Relaxed surfaces of Lu2CaRh2Si2Ge (Cmcm)

Miller indices refer to the conventional cell with roughly a = 4.2 Å, b = 10.5 Å, c = 13.8 Å. A slab's termination, or an adsorbate's site, needn't be the most stable one. Unless it was free, the lattice is the bulk crystal's, which may come from another functional.

A (010) slab (4 Ca, 4 Ge, 8 Lu, 8 Rh and 8 Si atoms), relaxed in r2SCAN:
32
Lattice="4.1605 0 0 0 13.7943 0 0 0 23.9854" pbc="T T F"
Lu 0 1.555 7.736
Lu 0 5.342 7.736
Si 2.08 7.378 7.973
Ca 2.08 10.346 8.034
Si 2.08 13.313 7.973
Ge 2.08 3.449 8.4
Rh 0 7.886 9.002
Rh 0 12.806 9.002
Rh 2.08 1.053 9.827
Rh 2.08 5.845 9.827
Ge 0 10.346 10.207
Ca 0 3.449 10.57
Si 0 0.531 10.867
Si 0 6.366 10.867
Lu 2.08 8.465 11.092
Lu 2.08 12.227 11.092
Lu 2.08 1.568 12.894
Lu 2.08 5.33 12.894
Si 0 7.428 13.118
Si 0 13.263 13.118
Ca 0 10.346 13.416
Ge 0 3.449 13.778
Rh 2.08 7.95 14.158
Rh 2.08 12.742 14.158
Rh 0 0.989 14.984
Rh 0 5.909 14.984
Ge 2.08 10.346 15.586
Si 2.08 0.481 16.013
Ca 2.08 3.449 15.952
Si 2.08 6.416 16.013
Lu 0 8.452 16.25
Lu 0 12.239 16.25

A (001) slab (2 Ca, 2 Ge, 4 Lu, 4 Rh and 4 Si atoms), relaxed in r2SCAN with the first 5 atoms held:
16
Lattice="4.1605 0 0 2.0802 5.2373 0 0 0 27.1451" pbc="T T F"
Si 2.08 4.084 11.586
Rh 4.16 3.025 12.082
Lu 2.08 0.865 12.628
Ge 4.16 1.664 14.517
Ca 2.08 3.777 14.517
Ca 4.16 1.485 7.449
Ge 2.08 3.582 7.79
Lu 4.16 4.455 9.533
Rh 2.08 2.245 10.067
Si 4.16 1.204 10.477
Lu 2.08 0.862 16.417
Rh 4.16 3.054 16.948
Si 2.08 4.108 17.446
Si 4.16 1.104 18.73
Rh 2.08 2.164 18.821
Lu 4.16 4.219 19.442

A (041) slab (8 Ca, 8 Ge, 16 Lu, 16 Rh and 16 Si atoms), relaxed in r2SCAN with the first 30 atoms held:
64
Lattice="4.1605 0 0 2.0802 28.0813 0 0 0 27.7943" pbc="T T F"
Lu 4.16 14.789 11.648
Ca 2.08 26.919 11.712
Rh 2.08 1.37 11.996
Si 2.08 23.982 11.958
Lu 4.16 21.888 12.061
Rh 4.16 3.514 12.417
Lu 4.16 11.077 12.353
Si 2.08 8.983 12.456
Ca 2.08 6.046 12.702
Lu 4.16 18.176 12.765
Rh 4.16 24.667 12.905
Ge 2.08 20.181 13.199
Si 2.08 16.189 13.437
Si 2.08 3.224 13.549
Ge 4.16 27.313 13.788
Rh 2.08 22.827 14.082
Lu 4.16 1.237 14.221
Ca 2.08 13.367 14.284
Si 2.08 10.43 14.53
Lu 4.16 8.336 14.633
Rh 4.16 15.899 14.569
Lu 2.08 25.606 14.926
Rh 2.08 18.043 14.99
Si 4.16 23.512 15.029
Lu 4.16 4.624 15.338
Ca 4.16 20.575 15.275
Rh 4.16 11.115 15.477
Ge 2.08 6.629 15.771
Si 2.08 2.637 16.01
Si 4.16 17.753 16.122
Lu 2.08 16.985 7.519
Ge 4.16 18.763 7.943
Si 4.16 15.203 8.428
Ca 4.16 12.328 8.998
Si 4.16 9.419 9.451
Rh 2.08 14.889 9.523
Lu 2.08 7.377 9.582
Ca 2.08 19.647 9.812
Rh 4.16 17.052 9.934
Lu 2.08 3.634 10.289
Rh 2.08 10.12 10.367
Ge 4.16 5.631 10.578
Si 4.16 1.667 10.889
Si 2.08 16.817 10.989
Ge 2.08 12.752 11.142
Rh 4.16 8.263 11.556
Ge 4.16 13.776 16.42
Rh 2.08 9.266 16.615
Lu 2.08 15.786 16.706
Ca 4.16 27.961 16.843
Si 4.16 25.095 16.983
Rh 4.16 2.329 17.126
Lu 2.08 23.092 17.318
Lu 2.08 12.016 17.401
Rh 2.08 4.493 17.513
Si 4.16 9.945 17.549
Rh 2.08 25.789 17.938
Ca 4.16 7.051 17.964
Si 4.16 4.2 18.618
Ge 4.16 0.27 18.984
Rh 4.16 24.059 19.07
Lu 2.08 2.251 19.279
Lu 4.16 26.569 19.936
Si 2.08 24.26 20.072
